Relaxed structures from a DFT study of an O dangling bond (backed by two Al) near the interface of amorphous Al2O3 on monolayer WSe2

They can include metastable forms and reference structures, such as a clean host or a free molecule. Learned potentials proposed many of the starting structures, and made any amorphous part.

A periodic cell (Al128H16O200Se64W32), relaxed in HSE06+D3(BJ):
440
Lattice="13.1978 11.4296 0 -13.1978 11.4296 0 0 0 19.3007" pbc="T T T"
Se 0.681 0.869 1.646
Se 2.314 3.725 1.617
Se -5.912 6.575 1.602
Se 0.656 6.587 1.631
Se 3.973 6.567 1.583
Se 7.285 6.575 1.602
Se -10.885 9.45 1.59
Se 2.313 9.45 1.59
Se -7.574 9.452 1.578
Se -4.266 9.455 1.606
Se -0.984 9.462 1.621
Se 5.623 9.453 1.578
Se 8.932 9.455 1.606
Se -9.228 12.311 1.604
Se -5.916 12.318 1.612
Se -2.623 12.32 1.646
Se 0.681 12.299 1.646
Se 3.97 12.311 1.604
Se 7.282 12.318 1.612
Se 10.575 12.32 1.646
Se -7.571 15.153 1.618
Se 2.314 15.155 1.617
Se 5.627 15.153 1.618
Se 0.656 18.017 1.631
Se 3.973 17.997 1.583
Se -0.984 20.892 1.621
Se -4.278 3.745 1.654
Se -0.991 3.765 1.685
Se -2.626 6.608 1.659
Se -4.278 15.174 1.654
Se -0.991 15.195 1.685
Se -2.626 18.038 1.659
W -9.226 8.481 3.222
W -5.933 8.491 3.237
W 3.972 8.481 3.222
W 7.265 8.492 3.237
W -7.576 11.355 3.249
W 5.622 11.355 3.249
W -2.637 2.789 3.31
W 0.682 2.786 3.296
W -4.281 5.647 3.295
W 2.332 5.631 3.259
W 5.623 5.637 3.256
W -0.984 5.657 3.316
W -2.628 8.512 3.286
W 0.674 8.505 3.262
W -10.86 11.346 3.264
W 2.338 11.346 3.264
W -4.285 11.352 3.273
W -0.972 11.354 3.29
W 8.913 11.352 3.273
W 12.226 11.354 3.29
W -9.231 14.21 3.27
W -5.928 14.211 3.286
W -2.637 14.219 3.31
W 0.682 14.216 3.296
W 3.967 14.21 3.27
W 7.27 14.211 3.286
W -4.281 17.077 3.295
W -0.984 17.087 3.316
W 2.332 17.061 3.259
W 5.623 17.067 3.256
W -2.628 19.941 3.286
W 0.674 19.935 3.262
Se 0.696 0.871 4.921
Se 2.334 3.741 4.938
Se -5.944 6.608 4.916
Se 0.698 6.601 4.916
Se 3.978 6.592 4.897
Se 7.254 6.608 4.916
Se -10.847 9.428 4.892
Se -7.594 9.437 4.877
Se -4.308 9.438 4.904
Se 2.351 9.428 4.892
Se 5.603 9.437 4.877
Se 8.89 9.438 4.904
Se -0.966 9.453 4.933
Se -9.214 12.3 4.917
Se -5.939 12.297 4.924
Se -2.639 12.296 4.938
Se 0.696 12.3 4.921
Se 3.984 12.3 4.917
Se 7.259 12.297 4.924
Se 10.559 12.296 4.938
Se -7.585 15.169 4.925
Se 2.334 15.17 4.938
Se 5.613 15.169 4.925
Se 0.698 18.031 4.916
Se 3.978 18.022 4.897
Se -0.966 20.882 4.933
Se -4.293 3.739 4.955
Se -0.972 3.738 4.96
Se -2.639 6.618 4.953
Se -4.293 15.168 4.955
Se -0.972 15.168 4.96
Se -2.639 18.048 4.953
H 1.391 7.471 7.042
H 1.391 18.9 7.042
H -11.49 11.154 7.123
H 1.708 11.154 7.123
H -3.656 6.24 7.445
H -3.656 17.67 7.445
O -0.856 12.033 7.695
O 12.342 12.033 7.695
H -5.759 8.511 7.755
H 7.439 8.511 7.755
O -6.238 9.351 7.81
O 6.96 9.351 7.81
O -3.489 10.281 7.777
O 9.709 10.281 7.777
O -11.72 10.544 7.829
O 1.478 10.544 7.829
O 1.398 2.238 7.925
O -3.747 5.433 7.95
O 1.398 13.668 7.925
O -3.747 16.863 7.95
O 1.323 7.604 7.998
O 1.323 19.034 7.998
O 4.216 7.497 8.116
Al -2.57 11.838 8.06
Al 10.628 11.838 8.06
O 4.216 18.927 8.116
O -6.335 6.116 8.152
O 6.862 6.116 8.152
O -4.095 12.571 8.232
O 9.103 12.571 8.232
O -1.18 6.029 8.349
O -6.581 11.879 8.324
O 6.617 11.879 8.324
O -6.13 14.816 8.325
O 7.068 14.816 8.325
O -1.18 17.458 8.349
O -1.531 3.257 8.361
O -1.061 8.982 8.363
Al -5.165 10.887 8.383
Al 8.032 10.887 8.383
O -8.914 13.362 8.399
O 4.284 13.362 8.399
O -1.531 14.687 8.361
O -1.061 20.412 8.363
Al -0.228 2.185 8.465
O 4.388 4.725 8.53
Al -7.888 8.928 8.495
Al 5.309 8.928 8.495
Al -0.228 13.614 8.465
O 4.388 16.154 8.53
O -8.974 10.301 8.609
O 4.224 10.301 8.609
Al -0.195 10.575 8.602
Al -0.195 22.005 8.602
Al -0.333 7.401 8.741
Al -7.824 14.721 8.705
Al 5.374 14.721 8.705
Al -0.333 18.831 8.741
Al -2.279 4.754 8.839
Al -5.261 4.955 8.824
Al -2.279 16.184 8.839
Al -5.261 16.385 8.824
Al 5.358 6.298 8.897
Al 5.358 17.728 8.897
Al 2.728 7.323 9.047
Al -8.147 11.841 8.987
Al 5.051 11.841 8.987
Al 2.728 18.753 9.047
Al -2.628 9.456 9.067
Al 10.57 9.456 9.067
Al -10.587 13.443 9.077
Al 2.611 13.443 9.077
Al -4.942 13.767 9.114
Al 8.256 13.767 9.114
Al -10.75 10.282 9.366
Al 2.448 10.282 9.366
O -3.889 3.704 9.546
O -3.889 15.134 9.546
O -1.843 11.037 9.653
O 11.355 11.037 9.653
O -7.284 8.006 9.828
O 5.914 8.006 9.828
O 2.31 5.843 9.871
O -3.427 8.209 9.897
O 2.31 17.272 9.871
O -3.427 19.639 9.897
O 0.726 10.087 10.034
O -10.491 11.909 10.014
O 2.706 11.909 10.014
O 0.726 21.516 10.034
O -4.827 10.471 10.113
O 8.37 10.472 10.113
O -0.049 1.731 10.232
Al 3.6 4.604 10.191
O 2.88 8.672 10.206
O -0.049 13.16 10.232
Al 3.6 16.033 10.191
O 2.88 20.101 10.206
O 2.47 3.183 10.428
O 2.47 14.612 10.428
O 0.118 7.416 10.483
O -7.92 14.797 10.526
O 5.278 14.797 10.526
O 0.119 18.845 10.483
O 4.91 5.899 10.647
O -5.466 13.156 10.647
O 7.732 13.156 10.647
O 4.91 17.328 10.647
O -5.608 5.009 10.666
O -2.561 5.499 10.662
O -8.105 12.046 10.73
O 5.093 12.046 10.73
O -5.608 16.438 10.666
O -2.561 16.928 10.662
Al 1.007 5.963 11.128
Al -4.664 8.951 11.129
Al 8.534 8.951 11.129
Al 1.007 17.393 11.128
Al -3.973 4.432 11.245
Al -1.249 12.146 11.152
Al 11.949 12.146 11.152
Al -3.973 15.862 11.245
O 0.055 4.444 11.266
Al -2.508 7.245 11.294
O 0.055 15.873 11.266
Al -2.508 18.674 11.294
Al -0.019 9.2 11.381
Al -4.643 11.701 11.448
Al 8.555 11.701 11.448
Al -0.019 20.63 11.381
Al 0.901 2.782 11.5
Al -7.453 7.648 11.5
Al 5.745 7.648 11.5
Al -7.057 13.224 11.539
Al 6.141 13.224 11.539
Al 0.901 14.212 11.5
Al -7.186 16.16 11.58
Al 6.011 16.16 11.58
O -1.738 8.844 11.717
Al -9.684 12.029 11.658
Al 3.514 12.029 11.658
O -2.964 12.347 11.658
O 10.234 12.347 11.658
O -1.738 20.273 11.717
O -4.122 7.442 11.983
Al 2.99 8.666 11.996
O -6.297 8.91 12.018
O 6.901 8.91 12.018
O -4.122 18.871 11.983
Al 2.99 20.096 11.996
O -2.768 3.465 12.164
Al -1.479 4.707 12.175
O -0.571 10.822 12.242
O -2.768 14.895 12.164
Al -1.479 16.137 12.175
O -0.571 22.252 12.242
O -9.599 10.35 12.395
O 3.599 10.35 12.395
O 2.012 6.187 12.492
O 1.311 8.855 12.543
O -4.125 10.078 12.49
O 9.073 10.078 12.49
O -6.141 11.845 12.55
O 7.057 11.845 12.55
O -11.336 12.427 12.534
O 1.862 12.427 12.534
O 2.012 17.617 12.492
O 1.311 20.284 12.543
O -0.651 1.832 12.642
O -6.769 6.343 12.632
O 6.429 6.343 12.632
O -8.824 7.781 12.622
O 4.374 7.781 12.622
O -0.651 13.262 12.642
O -6.607 14.695 12.633
O 6.591 14.695 12.633
O -1.535 6.457 12.659
O -1.535 17.887 12.659
O -8.899 13.302 12.791
O 4.298 13.302 12.791
O 4.513 4.75 13.013
O 4.513 16.179 13.013
O 1.79 3.442 13.057
O -4.473 5.091 13.117
Al -2.365 9.993 13.07
Al 10.832 9.993 13.07
O 1.79 14.871 13.057
O -4.473 16.52 13.117
Al -5.111 6.73 13.154
Al -2.61 13.341 13.219
Al 10.588 13.341 13.219
Al -5.111 18.16 13.154
Al 0.314 0.497 13.466
Al 0.314 11.927 13.466
Al -5.828 9.643 13.596
Al 7.369 9.643 13.596
Al 2.634 5.09 13.708
Al 2.634 16.52 13.708
O -0.98 4.271 13.827
Al 4.992 6.449 13.79
O -4.473 13.619 13.774
O 8.725 13.619 13.774
O -0.98 15.7 13.827
Al 4.993 17.878 13.79
Al -10.464 13.382 13.877
Al 2.734 13.382 13.877
Al -8.008 14.625 13.899
Al 5.19 14.625 13.899
Al -5.265 15.176 13.866
Al 7.933 15.176 13.866
O -2.389 11.501 14.043
O 10.808 11.501 14.043
Al -9.25 10.379 14.122
Al 3.948 10.379 14.122
Al -5.694 12.419 14.131
Al 7.504 12.419 14.131
Al -1.389 7.063 14.284
O -5.308 8.023 14.34
O 7.89 8.023 14.34
Al 1.184 8.968 14.279
Al -1.389 18.493 14.284
Al 1.184 20.397 14.279
Al 0.485 3.541 14.366
O -2.218 8.683 14.371
Al 0.485 14.971 14.366
O -2.218 20.112 14.371
O -7.62 9.961 14.603
O 5.578 9.961 14.603
O 0.499 10.544 14.691
O 0.499 21.973 14.691
O 0.938 1.853 14.842
O 3.57 6.178 14.822
O -10.315 9.1 14.826
O 2.883 9.1 14.826
O -5.272 10.864 14.781
O 7.926 10.864 14.781
O -9.87 11.885 14.849
O 3.328 11.885 14.849
O 0.938 13.283 14.842
O -6.646 15.724 14.839
O 6.552 15.724 14.839
O 3.57 17.608 14.822
O 3.661 3.195 14.936
O 0.215 7.643 14.929
O -7.059 13.229 14.912
O 6.139 13.229 14.912
O 3.661 14.624 14.936
O 0.215 19.073 14.929
O -2.213 2.311 14.976
O 1.412 4.894 15.027
O -2.213 13.741 14.976
O 1.412 16.324 15.027
Al -1.98 4.054 15.318
Al -1.98 15.483 15.318
O -7.347 6.939 15.431
O 5.851 6.939 15.431
O -2.087 5.94 15.471
O -2.087 17.37 15.471
Al -2.556 12.071 15.722
Al 10.642 12.071 15.722
O -3.768 4.174 15.922
O -3.768 15.604 15.922
Al -5.627 7.634 16.075
Al 7.57 7.634 16.075
Al -2.625 8.939 16.111
Al -2.625 20.369 16.111
O -0.381 3.601 16.238
O -0.381 15.03 16.238
Al 4.41 6.428 16.326
Al 4.41 17.858 16.326
Al -7.422 10.153 16.376
Al 5.776 10.153 16.376
O -4.227 12.624 16.405
O 8.971 12.624 16.405
O -3.78 7.7 16.512
O -3.267 10.469 16.527
O 9.931 10.469 16.527
Al 0.206 10.569 16.514
Al -4.954 10.908 16.529
Al 8.243 10.908 16.529
O -0.948 11.938 16.524
O 12.25 11.938 16.524
Al -6.563 16.127 16.535
Al 6.635 16.127 16.535
O -3.78 19.13 16.512
Al 0.206 21.999 16.514
Al 0.273 1.841 16.635
Al -10.156 8.965 16.638
Al 3.042 8.965 16.638
Al -9.979 11.956 16.617
Al 3.219 11.956 16.617
Al 0.273 13.27 16.635
Al 3.636 3.488 16.694
Al 0.904 4.814 16.701
Al -3.534 5.928 16.661
Al 0.197 7.806 16.749
Al -7.107 13.195 16.683
Al 6.091 13.195 16.683
Al 3.636 14.918 16.694
Al 0.904 16.244 16.701
Al -3.534 17.358 16.661
Al 0.197 19.235 16.749
O -6.015 9.216 16.804
O 7.183 9.216 16.804
O -5.421 5.977 16.856
O -1.033 9.068 16.872
O -9.121 10.393 16.937
O 4.077 10.393 16.937
O -5.421 17.406 16.856
O -1.033 20.498 16.872
O 4.865 4.795 16.973
O 1.355 9.169 16.979
Al -4.217 14.247 17.003
Al 8.98 14.247 17.003
O 4.865 16.224 16.973
O 1.355 20.599 16.979
O -6.594 11.582 17.066
O 6.604 11.582 17.066
O -11.683 11.934 17.057
O 1.515 11.934 17.057
O -8.858 13.304 17.138
O 4.34 13.304 17.138
O -6.033 14.532 17.234
O 7.165 14.532 17.234
O 3.762 7.611 17.332
O 3.762 19.041 17.332
O 2.061 3.662 17.351
O 0.392 6.272 17.448
O 2.061 15.092 17.351
O 0.392 17.701 17.448
O -2.967 2.86 18.222
O -2.717 5.48 18.151
H -1.815 5.801 18.219
O -2.967 14.29 18.221
O -2.717 16.909 18.151
H -1.815 17.231 18.219
H -1.398 2.357 18.347
H -1.398 13.787 18.347
O -0.408 2.155 18.386
H -2.787 3.816 18.39
O -0.408 13.585 18.386
H -2.787 15.246 18.39
H -0.003 2.842 18.925
H -0.003 14.272 18.925

A periodic cell (Al128H15O200Se64W32, charge -1), relaxed in HSE06+D3(BJ):
439
Lattice="13.1978 11.4296 0 -13.1978 11.4296 0 0 0 19.3007" pbc="T T T"
Se 2.191 3.647 1.648
Se -6.035 6.491 1.626
Se 3.841 6.488 1.621
Se 7.152 6.494 1.629
Se -7.698 9.367 1.607
Se -4.389 9.369 1.628
Se -1.099 9.368 1.645
Se 2.189 9.356 1.62
Se 5.494 9.365 1.614
Se 8.803 9.373 1.633
Se -9.352 12.225 1.633
Se -6.044 12.232 1.637
Se 3.851 12.219 1.626
Se 7.16 12.231 1.64
Se -7.7 15.072 1.645
Se 2.195 15.07 1.629
Se 5.508 15.066 1.639
Se 0.531 17.929 1.639
Se 3.851 17.913 1.604
Se -1.107 20.805 1.641
Se 2.191 20.79 1.619
Se 0.56 0.784 1.668
Se -1.11 3.683 1.711
Se -2.746 6.524 1.684
Se 0.536 6.505 1.654
Se -2.748 12.233 1.657
Se 0.56 12.206 1.656
Se 10.455 12.237 1.67
Se -4.407 15.089 1.668
Se -1.119 15.108 1.692
Se 8.801 15.088 1.675
Se -2.758 17.955 1.676
W -9.347 8.39 3.249
W -2.756 2.708 3.333
W 0.559 2.7 3.321
W -4.402 5.562 3.317
W -1.095 5.579 3.34
W 2.196 5.554 3.295
W 5.493 5.555 3.287
W -6.054 8.407 3.263
W -2.749 8.43 3.307
W 0.555 8.412 3.298
W 3.841 8.4 3.263
W 7.14 8.408 3.268
W -10.985 11.259 3.29
W -7.7 11.268 3.277
W -4.407 11.268 3.293
W -1.095 11.268 3.301
W 2.214 11.254 3.284
W 5.5 11.27 3.279
W 8.794 11.268 3.302
W 12.107 11.267 3.311
W -9.355 14.125 3.298
W -6.053 14.127 3.308
W -2.761 14.134 3.319
W 0.556 14.129 3.3
W 3.845 14.122 3.286
W 7.151 14.126 3.31
W -4.409 16.991 3.313
W -1.106 17.001 3.323
W 2.201 16.977 3.274
W 5.499 16.98 3.278
W 0.545 19.837 3.28
W -2.753 19.858 3.305
Se 0.575 0.785 4.942
Se -6.066 6.521 4.938
Se 3.846 6.508 4.935
Se 7.13 6.521 4.942
Se -7.715 9.349 4.906
Se -4.425 9.355 4.927
Se 2.217 9.351 4.938
Se 5.48 9.354 4.912
Se 8.772 9.352 4.931
Se -9.339 12.215 4.945
Se -6.058 12.213 4.946
Se -2.754 12.214 4.949
Se 0.572 12.218 4.926
Se 3.854 12.215 4.939
Se 7.139 12.215 4.95
Se 2.206 15.083 4.947
Se 5.488 15.081 4.944
Se 0.564 17.932 4.94
Se 3.849 17.928 4.919
Se 2.221 20.76 4.913
Se -1.091 3.66 4.983
Se 2.208 3.659 4.966
Se -2.756 6.537 4.971
Se 0.567 6.519 4.972
Se -1.088 9.372 4.954
Se 10.447 12.215 4.961
Se -7.708 15.084 4.952
Se -4.412 15.083 4.972
Se -1.094 15.081 4.966
Se 8.786 15.087 4.979
Se -2.759 17.96 4.963
Se -1.09 20.792 4.951
H 1.469 19.499 7.114
H -11.486 11.24 7.171
H 1.627 11.599 7.37
H -3.654 17.7 7.449
H -3.635 6.289 7.469
O -0.878 12.075 7.687
O 12.344 12.078 7.702
H -5.752 8.526 7.756
H 7.452 8.547 7.763
O -6.232 9.365 7.808
O 6.97 9.384 7.819
O -3.503 10.291 7.77
O 9.719 10.295 7.775
O -11.709 10.579 7.833
O 1.49 10.736 7.789
O 1.416 2.225 7.923
O 1.413 13.609 7.909
O -3.717 5.473 7.962
O 1.35 7.841 7.966
Al 10.633 11.852 8.044
O -3.735 16.895 7.958
O 1.357 19.116 7.992
O 4.257 7.512 8.088
Al -2.576 11.836 8.06
O 4.237 18.95 8.104
O -6.311 6.138 8.158
O 6.869 6.126 8.159
O -4.089 12.592 8.221
O 9.116 12.591 8.228
O -1.146 6.129 8.335
O -1.065 9.04 8.305
O -6.577 11.887 8.325
O 6.638 11.923 8.333
O -6.109 14.833 8.317
O 7.078 14.839 8.312
O -1.174 17.524 8.346
O -1.478 3.339 8.37
Al -5.161 10.9 8.388
Al 8.039 10.909 8.384
O -8.896 13.376 8.399
O 4.294 13.381 8.392
O -1.472 14.762 8.36
O -1.035 20.46 8.356
Al -0.213 2.227 8.464
O 4.398 4.728 8.526
Al 5.309 8.938 8.49
Al -7.877 8.952 8.493
Al -0.223 13.632 8.456
O 4.406 16.176 8.514
Al -0.2 7.487 8.63
O -8.971 10.32 8.61
O 4.243 10.326 8.569
Al -0.173 10.59 8.553
Al -0.185 22.057 8.622
Al -7.803 14.735 8.717
Al 5.387 14.739 8.693
Al -0.302 18.882 8.725
Al -2.211 4.848 8.826
Al -5.233 4.97 8.82
Al -2.255 16.234 8.838
Al -5.249 16.403 8.825
Al 5.357 6.321 8.891
Al 2.673 7.406 8.905
Al 5.378 17.749 8.893
Al -2.605 9.463 9.036
Al -8.138 11.858 8.993
Al 5.06 11.855 8.973
Al 2.752 18.787 9.038
Al 10.589 9.481 9.065
Al 2.626 13.443 9.079
Al -10.562 13.471 9.076
Al -4.916 13.793 9.11
Al 8.259 13.783 9.107
Al 2.437 10.283 9.307
Al -10.736 10.311 9.381
O -3.887 3.718 9.535
O -3.862 15.156 9.54
O -1.852 11.059 9.645
O 11.37 11.063 9.652
O 2.288 5.921 9.801
O -7.28 8.026 9.828
O 5.932 8.019 9.825
O 2.31 17.3 9.834
O -3.403 8.233 9.888
O -3.405 19.663 9.895
O 0.724 10.112 10.006
O -10.47 11.94 10.023
O 2.728 11.909 10.004
O 0.743 21.552 10.045
Al 3.543 4.698 10.138
O -4.819 10.489 10.118
O 8.391 10.494 10.112
O -0.034 1.762 10.231
O 2.93 8.711 10.175
O -0.039 13.188 10.222
Al 3.605 16.058 10.164
O 2.901 20.125 10.212
O 2.478 3.237 10.403
O 2.471 14.639 10.401
O 0.051 7.454 10.486
O -7.843 14.766 10.523
O 5.292 14.814 10.514
O 0.142 18.877 10.472
O -2.534 5.519 10.649
O 4.908 5.89 10.639
O -5.428 13.172 10.641
O 7.747 13.175 10.647
O 4.913 17.342 10.638
O -5.592 5.032 10.663
O -8.081 12.047 10.736
O 5.113 12.059 10.718
O -5.588 16.452 10.667
O -2.542 16.954 10.661
Al 0.998 6.027 11.073
Al -4.621 8.968 11.125
Al 8.551 8.974 11.127
Al -1.231 12.15 11.13
Al 1.024 17.421 11.111
Al -3.947 4.45 11.221
O 0.066 4.482 11.245
Al 11.967 12.176 11.156
Al -3.953 15.881 11.238
Al -2.447 7.275 11.262
Al -0.005 9.202 11.346
O 0.073 15.904 11.261
Al -2.491 18.7 11.29
Al -4.618 11.719 11.444
Al 8.572 11.725 11.445
Al 0 20.653 11.384
Al 0.911 2.842 11.476
Al -7.425 7.677 11.502
Al 5.761 7.678 11.496
Al 6.15 13.24 11.53
Al -7.028 13.251 11.511
Al 0.905 14.234 11.491
Al 3.533 12.032 11.642
Al -7.183 16.162 11.564
Al 6.025 16.179 11.565
O -1.729 8.884 11.728
Al -9.657 12.039 11.668
O -2.939 12.367 11.662
O 10.251 12.369 11.661
O -1.719 20.296 11.714
Al 3.018 8.7 11.943
O -4.072 7.46 11.974
O -6.259 8.923 12.014
O 6.92 8.935 12.016
O -4.105 18.893 11.979
Al 3.012 20.104 12
O -2.747 3.487 12.154
Al -1.462 4.738 12.165
O -0.541 10.848 12.228
O -2.747 14.919 12.161
Al -1.461 16.164 12.171
O -0.558 22.275 12.245
O 2.033 6.176 12.434
O -9.571 10.357 12.397
O 3.63 10.371 12.392
O 1.34 8.873 12.515
O -4.104 10.1 12.497
O 9.094 10.1 12.488
O -6.116 11.865 12.542
O 7.075 11.861 12.548
O -11.306 12.417 12.549
O 1.89 12.444 12.525
O 2.049 17.641 12.464
O 1.33 20.304 12.545
O -0.631 1.855 12.642
O -6.742 6.363 12.622
O 6.442 6.365 12.616
O -8.795 7.798 12.624
O 4.385 7.802 12.609
O -0.619 13.292 12.633
O -6.585 14.709 12.636
O 6.607 14.714 12.622
O -1.514 6.481 12.655
O -1.512 17.914 12.654
O -8.887 13.319 12.792
O 4.324 13.321 12.777
O 1.804 3.449 13.039
O 4.534 4.762 13.014
O 1.814 14.894 13.04
O 4.537 16.199 13.008
O -4.448 5.111 13.111
Al -5.077 6.754 13.134
Al -2.339 10.018 13.069
Al 10.854 10.022 13.067
O -4.453 16.543 13.117
Al -5.101 18.179 13.144
Al -2.583 13.363 13.213
Al 10.606 13.369 13.217
Al 0.34 11.944 13.445
Al 0.34 0.519 13.462
Al -5.78 9.667 13.585
Al 7.389 9.669 13.593
Al 2.648 5.111 13.675
Al 2.662 16.543 13.69
O -0.962 4.29 13.816
Al 5.004 6.467 13.771
O -4.449 13.641 13.777
O 8.744 13.643 13.77
Al 7.946 15.198 13.841
O -0.957 15.727 13.821
Al 5.024 17.895 13.785
Al -10.445 13.392 13.874
Al 2.759 13.399 13.863
Al -7.99 14.638 13.893
Al 5.211 14.643 13.889
Al -5.25 15.195 13.854
O -2.359 11.526 14.042
O 10.827 11.525 14.046
Al -9.223 10.395 14.122
Al 3.973 10.394 14.114
Al -5.677 12.443 14.121
Al 7.524 12.441 14.126
Al 1.214 8.991 14.249
Al 0.502 3.555 14.347
Al -1.367 7.093 14.273
O -5.276 8.041 14.331
O 7.908 8.044 14.332
Al 0.509 14.991 14.349
Al -1.367 18.519 14.279
Al 1.206 20.425 14.28
O -2.195 8.71 14.373
O -2.194 20.139 14.368
O -7.594 9.981 14.603
O 5.605 9.981 14.598
O 0.528 10.566 14.678
O 0.519 21.998 14.693
O 0.962 1.875 14.841
O 3.578 6.202 14.801
O -10.292 9.119 14.826
O 2.905 9.124 14.822
O -5.247 10.892 14.78
O 7.95 10.888 14.78
O 3.359 11.905 14.839
O 0.969 13.308 14.833
O -6.622 15.739 14.838
O 6.576 15.744 14.829
O 3.595 17.627 14.812
O 3.68 3.204 14.932
O 0.244 7.672 14.913
O -9.842 11.899 14.854
O -7.04 13.245 14.912
O 6.16 13.25 14.907
O 3.685 14.642 14.925
O 0.238 19.098 14.925
O -2.193 2.337 14.972
O 1.432 4.91 15.002
O -2.185 13.766 14.97
O 1.435 16.349 15.007
Al -1.955 4.081 15.312
Al -1.953 15.508 15.315
O -7.32 6.958 15.425
O 5.869 6.952 15.415
O -2.057 5.969 15.464
O -2.061 17.396 15.465
Al -2.527 12.097 15.72
Al 10.67 12.099 15.723
O -3.729 4.2 15.937
O -3.732 15.628 15.934
Al -5.596 7.656 16.066
Al 7.591 7.654 16.066
Al -2.597 8.963 16.109
Al -2.601 20.394 16.107
O -0.36 3.625 16.23
O -0.352 15.055 16.229
Al 4.423 6.447 16.305
Al 4.435 17.878 16.318
Al -7.392 10.176 16.371
Al 5.802 10.176 16.37
O 9 12.65 16.41
O -4.194 12.65 16.414
O -3.751 7.725 16.513
O -3.239 10.493 16.524
O 9.957 10.493 16.528
Al 0.236 10.592 16.501
Al -4.925 10.936 16.526
Al 8.271 10.935 16.526
O -0.917 11.963 16.518
O 12.278 11.97 16.529
Al -6.543 16.15 16.529
Al 6.665 16.151 16.523
O -3.757 19.154 16.504
Al 0.231 22.028 16.515
Al 0.309 1.873 16.635
Al -10.131 8.985 16.638
Al 3.066 8.988 16.631
Al -9.95 11.974 16.619
Al 3.248 11.978 16.606
Al 0.306 13.295 16.622
Al 3.657 3.503 16.685
Al 0.928 4.837 16.678
Al -3.5 5.953 16.659
Al 0.229 7.832 16.733
Al -7.08 13.218 16.681
Al 6.119 13.219 16.678
Al 3.665 14.939 16.682
Al 0.932 16.27 16.684
Al -3.507 17.382 16.657
Al 0.222 19.261 16.744
O -5.392 5.999 16.848
O -5.986 9.237 16.799
O 7.206 9.236 16.799
O -5.398 17.429 16.849
O -1.003 9.092 16.864
O -9.092 10.41 16.941
O 4.104 10.415 16.931
O -1.009 20.523 16.87
O 4.881 4.815 16.961
O 1.382 9.197 16.979
O 1.546 11.959 17.045
Al -4.189 14.274 17.012
Al 9.011 14.273 17.009
O 4.894 16.245 16.962
O 1.38 20.624 16.977
O -6.566 11.605 17.066
O 6.63 11.605 17.061
O -11.654 11.956 17.058
O -8.832 13.324 17.14
O 4.367 13.326 17.131
O -6.009 14.557 17.233
O 7.192 14.557 17.228
O 2.075 3.672 17.331
O 3.786 7.63 17.316
O 2.091 15.122 17.337
O 3.782 19.056 17.326
O 0.432 6.297 17.427
O 0.422 17.725 17.436
O -2.68 5.508 18.148
O -2.683 16.943 18.146
O -2.944 2.884 18.237
H -1.781 5.835 18.225
O -2.942 14.318 18.235
H -1.779 17.262 18.212
O -0.362 2.193 18.389
H -1.351 2.393 18.362
H -2.761 3.839 18.402
O -0.359 13.615 18.379
H -1.346 13.823 18.357
H -2.761 15.273 18.401
H 0.054 2.867 18.935
H 0.065 14.283 18.927
